Relaxed structures: Fm-3m Fe3Si(111) on P63mc InN(10-10)

3 cells of Fe3Si(111) on 2 of InN(10-10), with [11-2] along [1-21-3]; the film is strained by +3.1% and −3.8% in the plane and +0.4% along its normal. The learned potential PET-MAD placed the film on the substrate, for up to three pairs of terminations. DFT then relaxed up to 6 Å on each side of the interface, with the rest of the substrate held and the rest of the film rigid, and the same atoms of each slab alone.

The interface (36 Fe, 32 In, 32 N and 12 Si atoms), relaxed in r2SCAN+rVV10:
112
Lattice="3.5404 5.723 0 -3.5404 5.723 0 0 0 50.4" pbc="T T F"
N -1.771 3.538 7.097
N 1.769 3.538 7.097
In -1.772 5.551 7.385
In 1.768 5.551 7.385
In 0 2.881 8.028
In 0 8.604 8.028
N -0.002 0.724 8.111
N -0.002 6.447 8.111
N -0.001 3.559 10.145
N -0.001 9.282 10.145
In -0.001 5.714 10.213
In -0.001 11.437 10.213
In -1.771 2.888 11.162
In 1.77 2.888 11.162
N -1.772 6.438 11.173
N 1.769 6.438 11.173
N -1.77 3.566 13.218
N 1.77 3.566 13.218
In -1.77 5.734 13.218
In 1.77 5.734 13.218
N 0 0.705 14.24
In 0 2.872 14.24
N 0 6.428 14.24
In 0 8.595 14.24
In 0 0.011 16.284
N 0 3.566 16.284
In 0 5.734 16.284
N 0 9.289 16.284
In -1.77 2.872 17.306
In 1.77 2.872 17.306
N -1.77 6.428 17.306
N 1.77 6.428 17.306
N -1.77 3.566 19.35
N 1.77 3.566 19.35
In -1.77 5.734 19.35
In 1.77 5.734 19.35
N 0 0.705 20.372
In 0 2.872 20.372
N 0 6.428 20.372
In 0 8.595 20.372
In 0 0.011 22.416
N 0 3.566 22.416
In 0 5.734 22.416
N 0 9.289 22.416
In -1.77 2.872 23.438
In 1.77 2.872 23.438
N -1.77 6.428 23.438
N 1.77 6.428 23.438
N -1.748 3.553 25.497
N 1.745 3.596 25.464
In -1.779 5.718 25.468
In 1.786 5.759 25.493
In -0.029 8.576 26.406
N 0.023 0.748 26.517
In 0.03 2.914 26.549
N -0.014 6.395 26.507
N -0.035 9.399 28.373
In -3.465 5.831 28.587
In -0.092 5.793 28.607
N 0.052 3.592 28.713
In 1.645 8.317 29.233
In -1.529 8.507 29.613
Fe -0.137 3.56 30.962
N -1.825 4.497 30.964
N 1.979 6.127 31.048
Fe 0.231 6.886 31.045
Fe 0.014 10.916 31.205
Fe -2.31 7.187 31.8
Fe 1.192 8.839 32.064
Fe 1.178 4.992 32.185
Fe -1.186 5.239 32.644
Fe 2.495 6.994 32.674
Fe -1.049 8.909 32.719
Si 0.07 3.23 33.513
Si 0.2 7.016 33.632
Si 0.121 10.843 33.662
Fe -2.163 7.075 34.32
Fe 1.377 8.944 34.415
Fe 1.372 5.079 34.475
Fe -0.961 5.143 35.188
Fe 2.606 7.029 35.187
Fe -0.899 8.919 35.248
Fe 0.299 3.209 36.001
Fe 0.316 7.006 36.047
Fe 0.309 10.857 36.05
Si 1.552 5.114 36.844
Si -1.988 7.021 36.844
Si 1.552 8.929 36.844
Fe -0.808 5.114 37.656
Fe 2.733 7.021 37.656
Fe -0.808 8.929 37.656
Fe 0.372 3.206 38.469
Fe 0.372 7.021 38.469
Fe 0.372 10.837 38.469
Fe 1.552 5.114 39.282
Fe -1.988 7.021 39.282
Fe 1.552 8.929 39.282
Si -0.808 5.114 40.094
Si 2.733 7.021 40.094
Si -0.808 8.929 40.094
Fe 0.372 3.206 40.907
Fe 0.372 7.021 40.907
Fe 0.372 10.837 40.907
Fe 1.552 5.114 41.72
Fe -1.988 7.021 41.72
Fe 1.552 8.929 41.72
Fe -0.808 5.114 42.532
Fe 2.733 7.021 42.532
Fe -0.808 8.929 42.532
Si 0.372 3.206 43.345
Si 0.372 7.021 43.345
Si 0.372 10.837 43.345

The strained slab of Fm-3m Fe3Si(111) alone (36 Fe and 12 Si atoms), relaxed in r2SCAN+rVV10:
48
Lattice="3.5404 5.723 0 -3.5404 5.723 0 0 0 25.6" pbc="T T F"
Fe -0.323 3.178 6.682
Fe -0.323 6.993 6.682
Fe -0.323 10.808 6.682
Fe 0.897 5.085 7.582
Fe -2.643 6.993 7.581
Fe 0.897 8.9 7.582
Fe -1.403 5.085 8.163
Fe 2.137 6.992 8.163
Fe -1.403 8.9 8.163
Si -0.185 3.177 9.158
Si -0.185 6.992 9.158
Si -0.185 10.808 9.158
Fe 1.047 5.085 9.953
Fe -2.494 6.992 9.953
Fe 1.047 8.9 9.953
Fe -1.262 5.085 10.748
Fe 2.279 6.992 10.748
Fe -1.262 8.9 10.748
Fe -0.019 3.177 11.58
Fe -0.019 6.992 11.58
Fe -0.019 10.808 11.58
Si 1.236 5.085 12.394
Si -2.305 6.993 12.394
Si 1.236 8.9 12.394
Fe -1.124 5.085 13.206
Fe 2.416 6.992 13.206
Fe -1.124 8.9 13.206
Fe 0.056 3.177 14.019
Fe 0.056 6.993 14.019
Fe 0.056 10.808 14.019
Fe 1.236 5.085 14.832
Fe -2.305 6.993 14.832
Fe 1.236 8.9 14.832
Si -1.124 5.085 15.644
Si 2.416 6.992 15.644
Si -1.124 8.9 15.644
Fe 0.056 3.177 16.457
Fe 0.056 6.993 16.457
Fe 0.056 10.808 16.457
Fe 1.236 5.085 17.27
Fe -2.305 6.993 17.27
Fe 1.236 8.9 17.27
Fe -1.124 5.085 18.082
Fe 2.416 6.992 18.082
Fe -1.124 8.9 18.082
Si 0.056 3.177 18.895
Si 0.056 6.993 18.895
Si 0.056 10.808 18.895

The interface (36 Fe, 32 In, 32 N and 12 Si atoms), relaxed in r2SCAN+rVV10:
112
Lattice="3.5404 5.723 0 -3.5404 5.723 0 0 0 50.4" pbc="T T F"
N -1.771 3.538 6.979
N 1.769 3.538 6.979
In -1.772 5.551 7.268
In 1.768 5.551 7.268
In 0 2.881 7.91
In 0 8.604 7.91
N -0.002 0.724 7.994
N -0.002 6.447 7.994
N -0.001 3.559 10.027
N -0.001 9.282 10.027
In -0.001 5.714 10.095
In -0.001 11.437 10.095
In -1.771 2.888 11.045
In 1.77 2.888 11.045
N -1.772 6.438 11.055
N 1.769 6.438 11.055
N -1.77 3.566 13.1
N 1.77 3.566 13.1
In -1.77 5.734 13.1
In 1.77 5.734 13.1
N 0 0.705 14.122
In 0 2.872 14.122
N 0 6.428 14.122
In 0 8.595 14.122
In 0 0.011 16.166
N 0 3.566 16.166
In 0 5.734 16.166
N 0 9.289 16.166
In -1.77 2.872 17.188
In 1.77 2.872 17.188
N -1.77 6.428 17.188
N 1.77 6.428 17.188
N -1.77 3.566 19.232
N 1.77 3.566 19.232
In -1.77 5.734 19.232
In 1.77 5.734 19.232
N 0 0.705 20.254
In 0 2.872 20.254
N 0 6.428 20.254
In 0 8.595 20.254
In 0 0.011 22.298
N 0 3.566 22.298
In 0 5.734 22.298
N 0 9.289 22.298
In -1.77 2.872 23.32
In 1.77 2.872 23.32
N -1.77 6.428 23.32
N 1.77 6.428 23.32
In -1.785 5.711 25.332
N -1.772 3.547 25.363
N 1.786 3.588 25.36
In 1.742 5.75 25.384
N 0.012 0.725 26.37
In 0.02 2.894 26.362
N -0.065 6.409 26.431
In -0.002 8.573 26.372
N 0.017 3.56 28.394
In -3.47 5.744 28.369
N 0.117 9.28 28.398
In -0.214 5.731 28.485
N 1.711 6.26 29.268
In -1.676 2.746 29.478
In 1.851 3.452 29.55
N -1.908 6.094 29.912
Fe 1.57 6.05 31.132
Fe 0.869 1.664 31.21
Fe -2.681 4.628 31.168
Fe -0.935 5.99 31.95
Fe -1.294 2.438 32.107
Fe 2.255 3.902 32.095
Si -0.149 0.291 32.917
Si 0.036 7.906 33.042
Si 0.063 4.113 33.059
Fe 1.21 2.118 33.6
Fe -2.327 4.175 33.581
Fe 1.228 6.019 33.646
Fe -1.114 2.221 34.534
Fe 2.422 4.079 34.523
Fe -1.042 6.009 34.517
Fe 0.146 0.283 35.291
Fe 0.149 4.087 35.396
Fe 0.144 7.94 35.388
Si -2.169 4.118 36.11
Si 1.36 6.013 36.088
Si -2.173 7.902 36.109
Fe -0.943 2.195 36.974
Fe -0.943 6.011 36.974
Fe -0.943 9.826 36.974
Fe 0.237 4.103 37.787
Fe -3.303 6.011 37.787
Fe 0.237 7.918 37.787
Fe -2.123 4.103 38.599
Fe 1.417 6.011 38.599
Fe -2.123 7.918 38.599
Si -0.943 2.195 39.412
Si -0.943 6.011 39.412
Si -0.943 9.826 39.412
Fe 0.237 4.103 40.225
Fe -3.303 6.011 40.225
Fe 0.237 7.918 40.225
Fe -2.123 4.103 41.037
Fe 1.417 6.011 41.037
Fe -2.123 7.918 41.037
Fe -0.943 2.195 41.85
Fe -0.943 6.011 41.85
Fe -0.943 9.826 41.85
Si 0.237 4.103 42.663
Si -3.303 6.011 42.663
Si 0.237 7.918 42.663
Fe -2.123 4.103 43.476
Fe 1.417 6.011 43.476
Fe -2.123 7.918 43.476

The strained slab of Fm-3m Fe3Si(111) alone (36 Fe and 12 Si atoms), relaxed in r2SCAN+rVV10:
48
Lattice="3.5404 5.723 0 -3.5404 5.723 0 0 0 25.6" pbc="T T F"
Fe 0.662 2.073 6.783
Fe 0.662 5.888 6.783
Fe 0.662 9.704 6.783
Fe 1.895 3.98 7.58
Fe -1.645 5.888 7.58
Fe 1.895 7.795 7.58
Si -0.433 3.98 8.283
Si 3.108 5.888 8.283
Si -0.433 7.795 8.283
Fe 0.78 2.072 9.096
Fe 0.78 5.888 9.096
Fe 0.78 9.703 9.096
Fe 2.012 3.981 9.976
Fe -1.528 5.888 9.976
Fe 2.012 7.796 9.976
Fe -0.307 3.98 10.76
Fe 3.234 5.888 10.76
Fe -0.307 7.796 10.76
Si 0.906 2.073 11.528
Si 0.906 5.888 11.528
Si 0.906 9.704 11.528
Fe 2.123 3.981 12.394
Fe -1.418 5.888 12.394
Fe 2.123 7.796 12.394
Fe -0.238 3.981 13.206
Fe 3.303 5.888 13.206
Fe -0.238 7.796 13.206
Fe 0.942 2.073 14.019
Fe 0.942 5.888 14.019
Fe 0.942 9.704 14.019
Si 2.123 3.981 14.832
Si -1.418 5.888 14.832
Si 2.123 7.796 14.832
Fe -0.238 3.981 15.644
Fe 3.303 5.888 15.644
Fe -0.238 7.796 15.644
Fe 0.942 2.073 16.457
Fe 0.942 5.888 16.457
Fe 0.942 9.704 16.457
Fe 2.123 3.981 17.27
Fe -1.418 5.888 17.27
Fe 2.123 7.796 17.27
Si -0.238 3.981 18.082
Si 3.303 5.888 18.082
Si -0.238 7.796 18.082
Fe 0.942 2.073 18.895
Fe 0.942 5.888 18.895
Fe 0.942 9.704 18.895

The interface (36 Fe, 32 In, 32 N and 12 Si atoms), relaxed in r2SCAN+rVV10:
112
Lattice="3.5404 5.723 0 -3.5404 5.723 0 0 0 50.4" pbc="T T F"
N -1.771 3.538 6.967
N 1.769 3.538 6.967
In -1.772 5.551 7.256
In 1.768 5.551 7.256
In 0 2.881 7.898
In 0 8.604 7.898
N -0.002 0.724 7.982
N -0.002 6.447 7.982
N -0.001 3.559 10.015
N -0.001 9.282 10.015
In -0.001 5.714 10.083
In -0.001 11.437 10.083
In -1.771 2.888 11.032
In 1.77 2.888 11.032
N -1.772 6.438 11.043
N 1.769 6.438 11.043
N -1.77 3.566 13.088
N 1.77 3.566 13.088
In -1.77 5.734 13.088
In 1.77 5.734 13.088
N 0 0.705 14.11
In 0 2.872 14.11
N 0 6.428 14.11
In 0 8.595 14.11
In 0 0.011 16.154
N 0 3.566 16.154
In 0 5.734 16.154
N 0 9.289 16.154
In -1.77 2.872 17.176
In 1.77 2.872 17.176
N -1.77 6.428 17.176
N 1.77 6.428 17.176
N -1.77 3.566 19.22
N 1.77 3.566 19.22
In -1.77 5.734 19.22
In 1.77 5.734 19.22
N 0 0.705 20.242
In 0 2.872 20.242
N 0 6.428 20.242
In 0 8.595 20.242
In 0 0.011 22.286
N 0 3.566 22.286
In 0 5.734 22.286
N 0 9.289 22.286
In -1.77 2.872 23.308
In 1.77 2.872 23.308
N -1.77 6.428 23.308
N 1.77 6.428 23.308
N -1.752 3.573 25.336
N 1.777 3.584 25.336
In -1.778 5.737 25.352
In 1.767 5.747 25.365
In 0.019 2.884 26.342
In 0.008 8.593 26.311
N -0.003 0.717 26.423
N -0.015 6.427 26.422
N 0.098 9.285 28.319
N 0.023 3.595 28.371
In -3.495 5.717 28.456
In -0.095 5.759 28.469
In -1.693 2.781 29.348
In 1.847 3.14 29.442
N 1.746 6.248 29.542
N -1.827 6.591 29.525
Si 1.603 5.617 31.251
Si -1.967 6.863 31.3
Si 1.026 9.174 31.639
Fe -1.271 9.142 32.016
Fe -0.747 1.796 32.127
Fe -0.716 5.038 32.107
Fe 0.201 7.192 32.763
Fe 0.199 11.095 32.75
Fe 0.376 3.42 33.348
Fe 1.563 5.466 33.785
Fe -1.983 7.098 33.799
Fe -2.046 3.431 33.896
Si -0.868 9.149 34.564
Si -0.715 1.537 34.691
Si -0.698 5.315 34.693
Fe -3.062 5.29 35.375
Fe 0.472 7.292 35.387
Fe 0.489 3.426 35.597
Fe -1.814 3.431 36.347
Fe 1.715 5.364 36.285
Fe -1.823 7.219 36.291
Fe -0.59 1.524 37.125
Fe -0.59 5.339 37.125
Fe -0.59 9.154 37.125
Si 0.59 3.431 37.938
Si -2.95 5.339 37.938
Si 0.59 7.247 37.938
Fe -1.77 3.431 38.75
Fe 1.771 5.339 38.75
Fe -1.77 7.247 38.75
Fe -0.59 1.524 39.563
Fe -0.59 5.339 39.563
Fe -0.59 9.154 39.563
Fe 0.59 3.431 40.376
Fe -2.95 5.339 40.376
Fe 0.59 7.247 40.376
Si -1.77 3.431 41.188
Si 1.771 5.339 41.188
Si -1.77 7.247 41.188
Fe -0.59 1.524 42.001
Fe -0.59 5.339 42.001
Fe -0.59 9.154 42.001
Fe 0.59 3.431 42.814
Fe -2.95 5.339 42.814
Fe 0.59 7.247 42.814
Fe -1.77 3.431 43.626
Fe 1.771 5.339 43.626
Fe -1.77 7.247 43.626

The strained slab of Fm-3m Fe3Si(111) alone (36 Fe and 12 Si atoms), relaxed in r2SCAN+rVV10:
48
Lattice="3.5404 5.723 0 -3.5404 5.723 0 0 0 25.6" pbc="T T F"
Si 0.831 1.697 6.872
Si 0.831 5.513 6.872
Si 0.831 9.328 6.872
Fe 2.064 3.605 7.388
Fe -1.476 5.513 7.388
Fe 2.064 7.42 7.388
Fe -0.257 3.605 8.234
Fe 3.284 5.513 8.234
Fe -0.257 7.421 8.234
Fe 0.974 1.697 9.193
Fe 0.974 5.513 9.193
Fe 0.974 9.328 9.193
Si 2.183 3.605 9.92
Si -1.358 5.513 9.92
Si 2.183 7.42 9.92
Fe -0.16 3.605 10.737
Fe 3.381 5.513 10.737
Fe -0.16 7.42 10.737
Fe 1.059 5.513 11.596
Fe -2.481 7.42 11.596
Fe 1.059 9.328 11.596
Fe -1.267 5.513 12.394
Fe 2.273 7.42 12.394
Fe -1.267 9.328 12.394
Si -0.087 3.605 13.206
Si -0.087 7.42 13.206
Si -0.087 11.236 13.206
Fe 1.093 5.513 14.019
Fe -2.447 7.42 14.019
Fe 1.093 9.328 14.019
Fe -1.267 5.513 14.832
Fe 2.273 7.42 14.832
Fe -1.267 9.328 14.832
Fe -0.087 3.605 15.644
Fe -0.087 7.42 15.644
Fe -0.087 11.236 15.644
Si 1.093 5.513 16.457
Si -2.447 7.42 16.457
Si 1.093 9.328 16.457
Fe -1.267 5.513 17.27
Fe 2.273 7.42 17.27
Fe -1.267 9.328 17.27
Fe -0.087 3.605 18.082
Fe -0.087 7.42 18.082
Fe -0.087 11.236 18.082
Fe 1.093 5.513 18.895
Fe -2.447 7.42 18.895
Fe 1.093 9.328 18.895
